Relaxed structures from a DFT study of these cases:
- HfCl4 adsorbed on a full inhibitor layer of benzenethiol (bound by PhSH → C6H5* + S* + ½ H2; 2.0 per nm²) on bare W(110)
- the reaction HfCl4 → HfCl3* + Cl* at a full inhibitor layer of benzenethiol (bound by PhSH → C6H5* + S* + ½ H2; 2.0 per nm²) on bare W(110)
- the reaction [S]* + HfCl4 → Cl* + [S]HfCl3* at a full inhibitor layer of benzenethiol (bound by PhSH → C6H5* + S* + ½ H2; 2.0 per nm²) on bare W(110)
- HfCl4 adsorbed on a full inhibitor layer of benzenethiol (bound by PhSH → C6H5* + S* + ½ H2; 2.0 per nm²), less one molecule per cell, on bare W(110)
- the reaction HfCl4 → HfCl3* + Cl* at a full inhibitor layer of benzenethiol (bound by PhSH → C6H5* + S* + ½ H2; 2.0 per nm²), less one molecule per cell, on bare W(110)

They can include metastable forms and reference structures, such as a clean host or a free molecule. Learned potentials proposed many of the starting structures, and made any amorphous part.

A slab (C18Cl4H15HfS3W84), relaxed in r2SCAN+rVV10 with the first 42 atoms held:
125
Lattice="12.9382 0 0 -5.9863 11.47 0 0 0 25" pbc="T T F"
W 3.862 0.273 6
W 11.586 0.819 6
W 6.373 1.365 6
W 1.159 1.912 6
W 8.883 2.458 6
W 3.669 3.004 6
W -1.545 3.55 6
W 6.179 4.096 6
W 0.965 4.643 6
W 8.69 5.189 6
W 3.476 5.735 6
W -1.738 6.281 6
W 5.986 6.827 6
W 0.772 7.374 6
W 8.497 7.92 6
W 3.283 8.466 6
W -1.931 9.012 6
W 5.793 9.558 6
W 0.579 10.104 6
W -4.635 10.651 6
W 3.09 11.197 6
W 0 0 8.235
W 7.724 0.546 8.235
W 2.51 1.092 8.235
W 10.235 1.639 8.235
W 5.021 2.185 8.235
W -0.193 2.731 8.235
W 7.531 3.277 8.235
W 2.317 3.823 8.235
W 10.042 4.37 8.235
W 4.828 4.916 8.235
W -0.386 5.462 8.235
W 7.338 6.008 8.235
W 2.124 6.554 8.235
W -3.09 7.101 8.235
W 4.635 7.647 8.235
W -0.579 8.193 8.235
W 7.145 8.739 8.235
W 1.931 9.285 8.235
W -3.283 9.832 8.235
W 4.441 10.378 8.235
W -0.772 10.924 8.235
W 3.69 2.999 10.426
W -1.76 6.288 10.437
W 0.563 10.099 10.449
W -4.636 10.664 10.425
W 3.86 0.275 10.484
W 11.597 0.822 10.471
W 6.384 1.344 10.487
W 1.16 1.91 10.484
W 8.898 2.464 10.45
W -1.548 3.542 10.498
W 6.194 4.101 10.473
W 0.966 4.638 10.465
W 8.677 5.163 10.473
W 3.477 5.745 10.478
W 5.987 6.819 10.496
W 0.779 7.37 10.467
W 8.487 7.921 10.478
W 3.271 8.469 10.503
W -1.936 9.008 10.454
W 5.783 9.558 10.483
W 3.078 11.203 10.483
W 7.716 0.484 12.605
W 2.524 1.082 12.605
W 2.404 3.754 12.604
W -0.459 5.513 12.599
W 7.165 8.838 12.621
W -0.005 0.025 12.675
W 10.268 1.636 12.692
W -0.161 2.813 12.728
W 7.521 3.261 12.672
W 10.035 4.382 12.702
W 4.833 4.842 12.672
W 2.097 6.492 12.676
W -3.137 7.045 12.668
W 4.641 7.628 12.727
W -0.609 8.206 12.665
W 1.912 9.274 12.657
W -3.28 9.838 12.654
W 5.016 2.119 12.754
W 7.353 6.053 12.811
W 4.422 10.414 12.784
W -0.761 10.92 12.79
S 0.986 4.648 14.315
C 6.645 4.736 14.333
C -2.472 8.195 14.313
S 6.387 7.591 14.442
S 2.895 7.923 14.429
C 11.923 1.763 14.538
C 10.475 1.667 14.842
C 7.368 3.547 14.807
C 5.249 4.842 14.814
C -1.088 8.065 14.819
C -3.192 9.396 14.783
C 9.87 0.372 14.875
C -0.217 0.552 14.86
C 6.608 2.337 14.88
C -2.429 10.601 14.903
C 5.158 2.358 14.956
C 4.517 3.645 14.968
C -0.35 9.253 15.015
C -0.978 10.551 14.981
C 4.67 10.635 14.973
C 6.105 10.774 14.997
H 8.841 0.293 15.218
Cl -2.374 4.783 15.182
H 3.077 0.027 15.298
H 0.776 0.667 15.268
H 7.09 1.44 15.264
H 9.92 2.483 15.274
H 8.3 3.646 15.348
H 4.884 5.747 15.286
H -0.756 7.141 15.281
H -4.147 9.298 15.285
H 3.509 3.681 15.371
H 0.651 9.198 15.43
H 6.672 9.945 15.397
H 4.651 1.568 15.494
H 4.236 9.783 15.482
H -0.469 11.34 15.522
Hf -0.455 3.354 16.281
Cl 1.681 2.424 16.768
Cl -0.088 5.367 17.466
Cl 11.259 2.221 17.907

A slab (C18H15S3W84), relaxed in r2SCAN+rVV10 with the first 42 atoms held:
120
Lattice="12.9382 0 0 -5.9863 11.47 0 0 0 22.5" pbc="T T F"
W 3.862 0.273 6
W 11.586 0.819 6
W 6.373 1.365 6
W 1.159 1.912 6
W 8.883 2.458 6
W 3.669 3.004 6
W -1.545 3.55 6
W 6.179 4.096 6
W 0.965 4.643 6
W 8.69 5.189 6
W 3.476 5.735 6
W -1.738 6.281 6
W 5.986 6.827 6
W 0.772 7.374 6
W 8.497 7.92 6
W 3.283 8.466 6
W -1.931 9.012 6
W 5.793 9.558 6
W 0.579 10.104 6
W -4.635 10.651 6
W 3.09 11.197 6
W 0 0 8.235
W 7.724 0.546 8.235
W 2.51 1.092 8.235
W 10.235 1.639 8.235
W 5.021 2.185 8.235
W -0.193 2.731 8.235
W 7.531 3.277 8.235
W 2.317 3.823 8.235
W 10.042 4.37 8.235
W 4.828 4.916 8.235
W -0.386 5.462 8.235
W 7.338 6.008 8.235
W 2.124 6.554 8.235
W -3.09 7.101 8.235
W 4.635 7.647 8.235
W -0.579 8.193 8.235
W 7.145 8.739 8.235
W 1.931 9.285 8.235
W -3.283 9.832 8.235
W 4.441 10.378 8.235
W -0.772 10.924 8.235
W 8.882 2.445 10.43
W 3.686 3.002 10.433
W -1.752 6.294 10.441
W 0.565 10.101 10.443
W -4.636 10.661 10.424
W 3.858 0.279 10.481
W 11.591 0.827 10.474
W 6.379 1.341 10.486
W 1.16 1.913 10.487
W -1.545 3.549 10.489
W 6.191 4.103 10.47
W 0.973 4.645 10.471
W 8.68 5.166 10.477
W 3.481 5.748 10.483
W 5.995 6.82 10.498
W 0.783 7.367 10.472
W 8.492 7.919 10.482
W 3.276 8.471 10.504
W -1.937 9.007 10.455
W 5.783 9.559 10.494
W 3.076 11.194 10.487
W 7.71 0.492 12.614
W 2.523 1.092 12.596
W 2.399 3.772 12.63
W 10.029 4.38 12.607
W -0.479 5.511 12.641
W 7.174 8.835 12.626
W -3.277 9.831 12.645
W -0.01 0.028 12.674
W 10.24 1.633 12.659
W 7.517 3.246 12.653
W 4.845 4.84 12.677
W 2.108 6.5 12.68
W -3.115 7.014 12.709
W 4.663 7.626 12.725
W -0.602 8.215 12.653
W 1.914 9.289 12.652
W 5.014 2.124 12.763
W -0.14 2.847 12.758
W 7.371 6.053 12.828
W 4.414 10.416 12.808
W -0.765 10.916 12.79
C -0.873 1.686 14.334
S 0.99 4.703 14.345
C 6.682 4.731 14.342
C -2.448 8.175 14.337
S 2.93 7.971 14.429
S 6.407 7.598 14.458
C 10.669 1.772 14.809
C 6.662 2.323 14.835
C 7.42 3.542 14.791
C 5.286 4.828 14.82
C -1.057 8.069 14.816
C -3.174 9.387 14.773
C -0.096 0.553 14.856
C -2.412 10.6 14.863
C 9.985 0.535 14.971
C 5.207 2.343 14.953
C 4.561 3.626 14.977
C -0.322 9.267 14.985
C -0.958 10.564 14.969
C 4.734 10.761 15.016
C 6.172 10.818 15.087
H 3.091 0.03 15.247
H 7.143 1.415 15.201
H -0.691 7.143 15.245
H 0.896 0.713 15.262
H 10.314 2.675 15.293
H 8.369 3.63 15.307
H 4.918 5.734 15.287
H -4.124 9.293 15.285
H 8.973 0.512 15.362
H 3.55 3.661 15.376
H 0.687 9.223 15.381
H 4.722 1.546 15.499
H 4.247 9.908 15.477
H 6.687 9.968 15.513
H -0.463 11.341 15.539

A slab (C18Cl4H15HfS3W84), relaxed in r2SCAN+rVV10 with the first 42 atoms held:
125
Lattice="12.9382 0 0 -5.9863 11.47 0 0 0 25" pbc="T T F"
W 3.862 0.273 6
W 11.586 0.819 6
W 6.373 1.365 6
W 1.159 1.912 6
W 8.883 2.458 6
W 3.669 3.004 6
W -1.545 3.55 6
W 6.179 4.096 6
W 0.965 4.643 6
W 8.69 5.189 6
W 3.476 5.735 6
W -1.738 6.281 6
W 5.986 6.827 6
W 0.772 7.374 6
W 8.497 7.92 6
W 3.283 8.466 6
W -1.931 9.012 6
W 5.793 9.558 6
W 0.579 10.104 6
W -4.635 10.651 6
W 3.09 11.197 6
W 0 0 8.235
W 7.724 0.546 8.235
W 2.51 1.092 8.235
W 10.235 1.639 8.235
W 5.021 2.185 8.235
W -0.193 2.731 8.235
W 7.531 3.277 8.235
W 2.317 3.823 8.235
W 10.042 4.37 8.235
W 4.828 4.916 8.235
W -0.386 5.462 8.235
W 7.338 6.008 8.235
W 2.124 6.554 8.235
W -3.09 7.101 8.235
W 4.635 7.647 8.235
W -0.579 8.193 8.235
W 7.145 8.739 8.235
W 1.931 9.285 8.235
W -3.283 9.832 8.235
W 4.441 10.378 8.235
W -0.772 10.924 8.235
W 8.884 2.438 10.417
W 3.692 3.005 10.422
W 0.566 10.1 10.445
W -4.639 10.665 10.421
W 3.857 0.283 10.479
W 11.589 0.818 10.468
W 6.383 1.347 10.482
W 1.161 1.914 10.484
W -1.537 3.548 10.485
W 6.189 4.105 10.466
W 0.974 4.645 10.469
W 8.68 5.177 10.471
W 3.474 5.748 10.482
W -1.751 6.299 10.474
W 5.993 6.824 10.495
W 0.771 7.363 10.483
W 8.496 7.931 10.484
W 3.272 8.468 10.509
W -1.939 9 10.467
W 5.783 9.561 10.488
W 3.083 11.198 10.484
W 7.727 0.495 12.603
W 2.542 1.097 12.593
W 2.382 3.776 12.618
W 9.978 4.292 12.563
W 7.176 8.837 12.614
W -0.006 0.017 12.678
W 10.261 1.646 12.698
W -0.143 2.799 12.692
W 7.519 3.261 12.665
W 4.823 4.85 12.67
W -0.454 5.527 12.693
W 2.08 6.502 12.693
W 4.655 7.628 12.729
W -0.594 8.245 12.692
W 1.916 9.283 12.652
W -3.269 9.837 12.66
W 5.022 2.146 12.754
W 7.36 6.061 12.799
W -3.135 7.05 12.788
W 4.424 10.418 12.813
W -0.752 10.955 12.768
C 6.671 4.754 14.325
C -2.448 8.35 14.318
C 12.023 1.656 14.408
S 0.944 4.489 14.405
S 6.406 7.588 14.436
S 2.902 7.931 14.429
Cl -2.288 5.443 14.569
C -0.162 0.43 14.83
C 10.593 1.726 14.84
C 7.392 3.565 14.8
C 5.278 4.874 14.807
C -1.065 8.213 14.834
C -3.178 9.542 14.783
C -2.406 10.754 14.824
C 9.888 0.473 14.891
C 5.17 2.393 14.947
C 6.622 2.36 14.873
C 4.538 3.684 14.957
C -0.328 9.406 15.002
C -0.952 10.7 14.951
C 4.618 10.689 15.012
C 6.052 10.703 14.999
H 3.109 0.196 15.196
H 0.859 0.476 15.21
H 8.868 0.46 15.264
H 7.093 1.458 15.258
H 10.173 2.612 15.309
H 8.336 3.653 15.324
H 4.924 5.779 15.285
H -0.728 7.312 15.332
H -4.114 9.454 15.322
H 3.534 3.731 15.362
H 0.674 9.358 15.418
H 6.553 9.837 15.406
H 5.531 0.015 15.503
H 4.659 1.618 15.5
H 4.129 9.871 15.526
Hf -0.121 2.549 16.287
Cl 2.129 2.197 16.876
Cl -0.918 4.493 17.323
Cl 11.851 1.103 17.85

A slab (C18Cl4H15HfS3W84), relaxed in r2SCAN+rVV10 with the first 42 atoms held:
125
Lattice="12.9382 0 0 -5.9863 11.47 0 0 0 25" pbc="T T F"
W 3.862 0.273 6
W 11.586 0.819 6
W 6.373 1.365 6
W 1.159 1.912 6
W 8.883 2.458 6
W 3.669 3.004 6
W -1.545 3.55 6
W 6.179 4.096 6
W 0.965 4.643 6
W 8.69 5.189 6
W 3.476 5.735 6
W -1.738 6.281 6
W 5.986 6.827 6
W 0.772 7.374 6
W 8.497 7.92 6
W 3.283 8.466 6
W -1.931 9.012 6
W 5.793 9.558 6
W 0.579 10.104 6
W -4.635 10.651 6
W 3.09 11.197 6
W 0 0 8.235
W 7.724 0.546 8.235
W 2.51 1.092 8.235
W 10.235 1.639 8.235
W 5.021 2.185 8.235
W -0.193 2.731 8.235
W 7.531 3.277 8.235
W 2.317 3.823 8.235
W 10.042 4.37 8.235
W 4.828 4.916 8.235
W -0.386 5.462 8.235
W 7.338 6.008 8.235
W 2.124 6.554 8.235
W -3.09 7.101 8.235
W 4.635 7.647 8.235
W -0.579 8.193 8.235
W 7.145 8.739 8.235
W 1.931 9.285 8.235
W -3.283 9.832 8.235
W 4.441 10.378 8.235
W -0.772 10.924 8.235
W 8.884 2.438 10.417
W 3.692 3.005 10.421
W 0.566 10.1 10.445
W -4.64 10.665 10.421
W 3.858 0.283 10.478
W 11.59 0.818 10.468
W 6.382 1.347 10.481
W 1.161 1.914 10.485
W -1.537 3.548 10.485
W 6.189 4.105 10.466
W 0.973 4.645 10.468
W 8.68 5.176 10.472
W 3.474 5.747 10.482
W -1.752 6.299 10.474
W 5.992 6.825 10.495
W 0.771 7.362 10.484
W 8.495 7.93 10.485
W 3.271 8.468 10.509
W -1.94 9 10.467
W 5.782 9.561 10.489
W 3.083 11.197 10.483
W 7.727 0.494 12.602
W 2.54 1.096 12.592
W 2.382 3.775 12.616
W 9.977 4.292 12.564
W 7.177 8.839 12.614
W -0.005 0.017 12.681
W 10.26 1.645 12.698
W -0.145 2.801 12.691
W 7.519 3.259 12.664
W 4.824 4.849 12.669
W -0.456 5.527 12.693
W 2.08 6.501 12.694
W 4.654 7.627 12.729
W -0.593 8.246 12.69
W 1.917 9.282 12.653
W -3.268 9.836 12.658
W 5.021 2.145 12.753
W 7.36 6.061 12.8
W -3.136 7.048 12.788
W 4.425 10.42 12.815
W -0.753 10.956 12.767
C 6.673 4.753 14.326
C -2.448 8.349 14.319
C 12.021 1.668 14.42
S 0.951 4.499 14.403
S 6.405 7.589 14.435
S 2.902 7.931 14.429
Cl -2.288 5.439 14.571
C -0.162 0.44 14.832
C 10.587 1.726 14.838
C 7.394 3.564 14.799
C 5.28 4.873 14.807
C -1.064 8.21 14.832
C -3.176 9.541 14.785
C -2.404 10.75 14.834
C 9.89 0.469 14.889
C 5.171 2.392 14.946
C 6.624 2.359 14.87
C 4.539 3.683 14.956
C -0.325 9.403 14.996
C -0.952 10.696 14.954
C 4.623 10.688 15.011
C 6.059 10.709 14.998
H 3.111 0.192 15.206
H 0.858 0.49 15.214
H 8.87 0.452 15.262
H 7.095 1.456 15.256
H 10.162 2.606 15.314
H 8.338 3.651 15.324
H 4.925 5.778 15.284
H -0.73 7.309 15.331
H -4.117 9.455 15.315
H 3.535 3.73 15.359
H 0.678 9.355 15.408
H 6.564 9.845 15.404
H 5.535 0.012 15.502
H 4.66 1.616 15.498
H 4.139 9.87 15.529
Hf -0.11 2.566 16.289
Cl 2.137 2.197 16.883
Cl -0.893 4.515 17.324
Cl 11.845 1.127 17.849

A slab (C18ClH15S2W84), relaxed in r2SCAN+rVV10 with the first 42 atoms held:
120
Lattice="12.9382 0 0 -5.9863 11.47 0 0 0 25" pbc="T T F"
W 3.862 0.273 6
W 11.586 0.819 6
W 6.373 1.365 6
W 1.159 1.912 6
W 8.883 2.458 6
W 3.669 3.004 6
W -1.545 3.55 6
W 6.179 4.096 6
W 0.965 4.643 6
W 8.69 5.189 6
W 3.476 5.735 6
W -1.738 6.281 6
W 5.986 6.827 6
W 0.772 7.374 6
W 8.497 7.92 6
W 3.283 8.466 6
W -1.931 9.012 6
W 5.793 9.558 6
W 0.579 10.104 6
W -4.635 10.651 6
W 3.09 11.197 6
W 0 0 8.235
W 7.724 0.546 8.235
W 2.51 1.092 8.235
W 10.235 1.639 8.235
W 5.021 2.185 8.235
W -0.193 2.731 8.235
W 7.531 3.277 8.235
W 2.317 3.823 8.235
W 10.042 4.37 8.235
W 4.828 4.916 8.235
W -0.386 5.462 8.235
W 7.338 6.008 8.235
W 2.124 6.554 8.235
W -3.09 7.101 8.235
W 4.635 7.647 8.235
W -0.579 8.193 8.235
W 7.145 8.739 8.235
W 1.931 9.285 8.235
W -3.283 9.832 8.235
W 4.441 10.378 8.235
W -0.772 10.924 8.235
W 8.874 2.445 10.418
W 0.568 10.104 10.443
W -4.632 10.656 10.423
W 3.855 0.283 10.481
W 11.589 0.818 10.46
W 6.372 1.353 10.483
W 1.162 1.902 10.467
W 3.668 3.02 10.455
W -1.547 3.543 10.472
W 6.182 4.11 10.475
W 0.977 4.645 10.457
W 8.681 5.172 10.483
W 3.482 5.761 10.467
W -1.734 6.281 10.501
W 5.997 6.827 10.497
W 0.777 7.37 10.469
W 8.508 7.914 10.492
W 3.279 8.48 10.5
W -1.932 8.993 10.472
W 5.788 9.556 10.485
W 3.076 11.199 10.48
W 7.716 0.51 12.605
W 2.52 1.111 12.598
W 2.325 3.807 12.616
W 9.989 4.294 12.585
W 2.081 6.508 12.644
W 7.191 8.829 12.618
W 1.922 9.31 12.645
W 10.24 1.628 12.653
W -0.133 2.788 12.679
W 7.51 3.264 12.669
W 4.803 4.861 12.672
W -0.374 5.468 12.675
W 4.671 7.648 12.72
W -0.581 8.24 12.679
W -3.259 9.832 12.658
W 6.941 11.465 12.661
W 4.998 2.15 12.769
W 7.361 6.054 12.83
W -3.124 7.028 12.815
W 4.426 10.423 12.801
W -0.758 10.948 12.767
C -0.847 1.717 14.335
C -2.443 8.315 14.348
C 6.65 4.756 14.352
S 2.893 7.92 14.408
S 6.396 7.615 14.455
Cl -2.028 5.328 14.601
C -0.087 0.562 14.844
C 10.688 1.79 14.798
C 7.363 3.559 14.812
C 5.245 4.875 14.801
C -1.047 8.208 14.826
C -3.174 9.512 14.793
C -2.417 10.729 14.836
C 5.133 2.386 14.943
C 6.587 2.358 14.882
C 4.487 3.68 14.901
C -0.961 10.7 14.946
C 9.995 0.554 14.953
C -0.319 9.411 14.972
C 4.735 10.773 15.005
C 6.173 10.833 15.077
H 3.083 0.166 15.2
H 8.982 0.543 15.345
H 0.907 0.707 15.25
H 7.058 1.451 15.259
H 10.316 2.687 15.275
H 8.321 3.629 15.311
H 3.467 3.728 15.284
H 4.888 5.776 15.284
H -0.68 7.313 15.309
H -4.129 9.429 15.297
H 0.689 9.375 15.374
H 5.515 0.013 15.508
H 4.625 1.615 15.506
H 4.245 9.924 15.47
H 6.686 9.982 15.506

A slab (C12Cl4H10HfS2W84), relaxed in r2SCAN+rVV10 with the first 42 atoms held:
113
Lattice="12.9382 0 0 -5.9863 11.47 0 0 0 25" pbc="T T F"
W 3.862 0.273 6
W 11.586 0.819 6
W 6.373 1.365 6
W 1.159 1.912 6
W 8.883 2.458 6
W 3.669 3.004 6
W -1.545 3.55 6
W 6.179 4.096 6
W 0.965 4.643 6
W 8.69 5.189 6
W 3.476 5.735 6
W -1.738 6.281 6
W 5.986 6.827 6
W 0.772 7.374 6
W 8.497 7.92 6
W 3.283 8.466 6
W -1.931 9.012 6
W 5.793 9.558 6
W 0.579 10.104 6
W -4.635 10.651 6
W 3.09 11.197 6
W 0 0 8.235
W 7.724 0.546 8.235
W 2.51 1.092 8.235
W 10.235 1.639 8.235
W 5.021 2.185 8.235
W -0.193 2.731 8.235
W 7.531 3.277 8.235
W 2.317 3.823 8.235
W 10.042 4.37 8.235
W 4.828 4.916 8.235
W -0.386 5.462 8.235
W 7.338 6.008 8.235
W 2.124 6.554 8.235
W -3.09 7.101 8.235
W 4.635 7.647 8.235
W -0.579 8.193 8.235
W 7.145 8.739 8.235
W 1.931 9.285 8.235
W -3.283 9.832 8.235
W 4.441 10.378 8.235
W -0.772 10.924 8.235
W 8.693 5.164 10.447
W -4.639 10.656 10.433
W 3.853 0.264 10.466
W 11.596 0.837 10.481
W 6.378 1.343 10.482
W 1.164 1.912 10.495
W 8.886 2.474 10.459
W 3.701 3.006 10.452
W -1.542 3.545 10.502
W 6.185 4.108 10.473
W 0.967 4.642 10.472
W 3.473 5.738 10.497
W -1.76 6.291 10.457
W 5.956 6.829 10.461
W 0.777 7.358 10.459
W 8.486 7.927 10.476
W 3.262 8.476 10.471
W -1.936 9.005 10.463
W 5.789 9.566 10.484
W 0.575 10.086 10.468
W 3.086 11.209 10.469
W 7.734 0.503 12.594
W 2.54 1.098 12.613
W 5.011 2.166 12.582
W 2.396 3.785 12.64
W -0.451 5.497 12.616
W 7.312 6.024 12.605
W 7.156 8.787 12.642
W 1.919 9.255 12.606
W 0.013 0.012 12.674
W 10.264 1.626 12.684
W 7.55 3.238 12.658
W 10.012 4.399 12.735
W 2.126 6.537 12.673
W -3.147 7.065 12.701
W 4.599 7.615 12.655
W -0.597 8.208 12.681
W -3.285 9.841 12.657
W -0.141 2.814 12.79
W 4.835 4.862 12.786
W 4.397 10.356 12.757
W -0.748 10.944 12.787
C 12.052 1.584 14.348
S 1.015 4.734 14.349
C -2.444 8.248 14.324
S 6.265 7.395 14.402
C 10.648 1.609 14.816
C -1.053 8.148 14.82
C -3.176 9.448 14.792
C -0.106 0.437 14.85
C 9.977 0.357 14.932
C -2.425 10.662 14.902
C -0.319 9.356 14.98
C -0.975 10.643 14.976
C 4.733 10.592 14.97
C 6.173 10.68 15.032
Cl 7.417 2.636 15.189
Hf 7.468 5.098 15.211
H 3.08 0.092 15.284
H 8.957 0.337 15.307
H 0.872 0.591 15.288
H 10.257 2.473 15.332
Cl 4.905 4.687 15.302
Cl 9.987 4.807 15.265
H -0.703 7.235 15.288
H -4.121 9.342 15.31
H 0.695 9.315 15.373
H 4.264 9.722 15.417
H 5.507 0.004 15.469
H 6.702 9.836 15.458
Cl 7.627 6.167 17.325

A slab (C12Cl4H10HfS2W84), relaxed in r2SCAN+rVV10 with the first 42 atoms held:
113
Lattice="12.9382 0 0 -5.9863 11.47 0 0 0 25" pbc="T T F"
W 3.862 0.273 6
W 11.586 0.819 6
W 6.373 1.365 6
W 1.159 1.912 6
W 8.883 2.458 6
W 3.669 3.004 6
W -1.545 3.55 6
W 6.179 4.096 6
W 0.965 4.643 6
W 8.69 5.189 6
W 3.476 5.735 6
W -1.738 6.281 6
W 5.986 6.827 6
W 0.772 7.374 6
W 8.497 7.92 6
W 3.283 8.466 6
W -1.931 9.012 6
W 5.793 9.558 6
W 0.579 10.104 6
W -4.635 10.651 6
W 3.09 11.197 6
W 0 0 8.235
W 7.724 0.546 8.235
W 2.51 1.092 8.235
W 10.235 1.639 8.235
W 5.021 2.185 8.235
W -0.193 2.731 8.235
W 7.531 3.277 8.235
W 2.317 3.823 8.235
W 10.042 4.37 8.235
W 4.828 4.916 8.235
W -0.386 5.462 8.235
W 7.338 6.008 8.235
W 2.124 6.554 8.235
W -3.09 7.101 8.235
W 4.635 7.647 8.235
W -0.579 8.193 8.235
W 7.145 8.739 8.235
W 1.931 9.285 8.235
W -3.283 9.832 8.235
W 4.441 10.378 8.235
W -0.772 10.924 8.235
W 3.683 2.997 10.429
W 8.7 5.182 10.441
W -1.753 6.294 10.442
W -4.638 10.653 10.432
W 3.857 0.274 10.479
W 11.588 0.837 10.478
W 6.376 1.345 10.496
W 1.16 1.913 10.502
W 8.88 2.478 10.481
W -1.544 3.547 10.51
W 6.184 4.096 10.485
W 0.961 4.641 10.474
W 3.472 5.734 10.492
W 5.963 6.833 10.458
W 0.782 7.359 10.459
W 8.479 7.931 10.477
W 3.268 8.485 10.469
W -1.93 9.007 10.453
W 5.795 9.56 10.482
W 0.579 10.092 10.471
W 3.098 11.206 10.461
W 7.716 0.502 12.607
W 2.563 1.092 12.62
W 7.585 3.337 12.649
W 2.43 3.764 12.649
W -0.432 5.502 12.611
W 7.123 8.775 12.619
W 1.911 9.266 12.603
W -3.284 9.847 12.643
W 0.004 0 12.659
W 10.278 1.628 12.702
W 5.01 2.204 12.66
W 10.035 4.388 12.745
W 4.827 4.892 12.679
W 7.328 6.014 12.658
W 2.108 6.533 12.655
W -3.173 7.071 12.669
W 4.603 7.629 12.677
W -0.609 8.196 12.676
W -0.127 2.793 12.791
W 4.411 10.326 12.761
W -0.778 10.891 12.802
S 1.025 4.705 14.335
C 12.076 1.528 14.353
C -2.527 8.21 14.374
Cl 6.768 1.932 14.49
S 5.669 6.392 14.465
C -0.098 0.344 14.813
C 10.677 1.569 14.843
C -1.124 8.089 14.821
C -3.206 9.464 14.772
C 6.151 10.578 14.912
C -2.415 10.653 14.865
C 9.992 0.331 14.986
C -0.352 9.276 14.96
C 4.704 10.547 14.966
C -0.967 10.589 14.968
H 3.113 0.097 15.243
H 0.865 0.464 15.294
Cl -2.411 4.803 15.304
Hf 8.34 5.87 15.281
H -0.777 7.166 15.272
H -4.158 9.429 15.279
H 6.663 9.694 15.295
H 8.981 0.331 15.38
H 10.294 2.436 15.36
H 0.661 9.207 15.352
H 4.234 9.686 15.428
H -0.466 11.379 15.514
Cl 7.404 4.199 16.648
Cl 8.057 7.643 16.814

A slab (C12H10S2W84), relaxed in r2SCAN+rVV10 with the first 42 atoms held:
108
Lattice="12.9382 0 0 -5.9863 11.47 0 0 0 22.5" pbc="T T F"
W 3.862 0.273 6
W 11.586 0.819 6
W 6.373 1.365 6
W 1.159 1.912 6
W 8.883 2.458 6
W 3.669 3.004 6
W -1.545 3.55 6
W 6.179 4.096 6
W 0.965 4.643 6
W 8.69 5.189 6
W 3.476 5.735 6
W -1.738 6.281 6
W 5.986 6.827 6
W 0.772 7.374 6
W 8.497 7.92 6
W 3.283 8.466 6
W -1.931 9.012 6
W 5.793 9.558 6
W 0.579 10.104 6
W -4.635 10.651 6
W 3.09 11.197 6
W 0 0 8.235
W 7.724 0.546 8.235
W 2.51 1.092 8.235
W 10.235 1.639 8.235
W 5.021 2.185 8.235
W -0.193 2.731 8.235
W 7.531 3.277 8.235
W 2.317 3.823 8.235
W 10.042 4.37 8.235
W 4.828 4.916 8.235
W -0.386 5.462 8.235
W 7.338 6.008 8.235
W 2.124 6.554 8.235
W -3.09 7.101 8.235
W 4.635 7.647 8.235
W -0.579 8.193 8.235
W 7.145 8.739 8.235
W 1.931 9.285 8.235
W -3.283 9.832 8.235
W 4.441 10.378 8.235
W -0.772 10.924 8.235
W 8.872 2.46 10.445
W 8.705 5.182 10.439
W -1.748 6.3 10.444
W -4.648 10.647 10.441
W 3.849 0.267 10.477
W 11.59 0.832 10.482
W 6.37 1.339 10.485
W 1.163 1.914 10.51
W 3.697 3.003 10.451
W -1.533 3.544 10.488
W 6.187 4.106 10.48
W 0.97 4.642 10.476
W 3.479 5.734 10.499
W 5.982 6.829 10.474
W 0.779 7.357 10.461
W 8.484 7.926 10.494
W 3.264 8.486 10.463
W -1.937 9.009 10.465
W 5.792 9.556 10.495
W 0.573 10.092 10.467
W 3.087 11.212 10.467
W 7.732 0.53 12.61
W 2.549 1.105 12.614
W 5.029 2.221 12.615
W 7.538 3.272 12.598
W 10.041 4.374 12.602
W -0.463 5.49 12.633
W 1.911 9.281 12.602
W 10.251 1.643 12.691
W 2.43 3.794 12.672
W 4.857 4.907 12.695
W 7.395 5.97 12.651
W 2.111 6.542 12.658
W -3.118 7.03 12.714
W 4.548 7.654 12.651
W -0.595 8.225 12.669
W 7.12 8.721 12.667
W -3.301 9.829 12.651
W 6.935 11.457 12.677
W -0.123 2.808 12.799
W 4.394 10.358 12.775
W -0.759 10.957 12.8
C -2.437 8.219 14.339
C 12.076 1.58 14.36
S 1.014 4.741 14.361
S 6.042 6.944 14.377
C -0.139 0.38 14.831
C 10.679 1.681 14.835
C -1.042 8.144 14.818
C -3.18 9.423 14.784
C -2.439 10.645 14.889
C 9.937 0.47 14.957
C -0.318 9.36 14.969
C -0.988 10.641 14.978
C 6.066 10.647 14.967
C 4.619 10.658 14.979
H 3.054 0.07 15.269
H 0.832 0.474 15.301
H 8.915 0.504 15.33
H 10.323 2.59 15.306
H -0.658 7.23 15.255
H -4.122 9.316 15.311
H 0.701 9.33 15.351
H 4.111 9.821 15.445
H 6.549 9.753 15.356
H 5.478 0.002 15.482
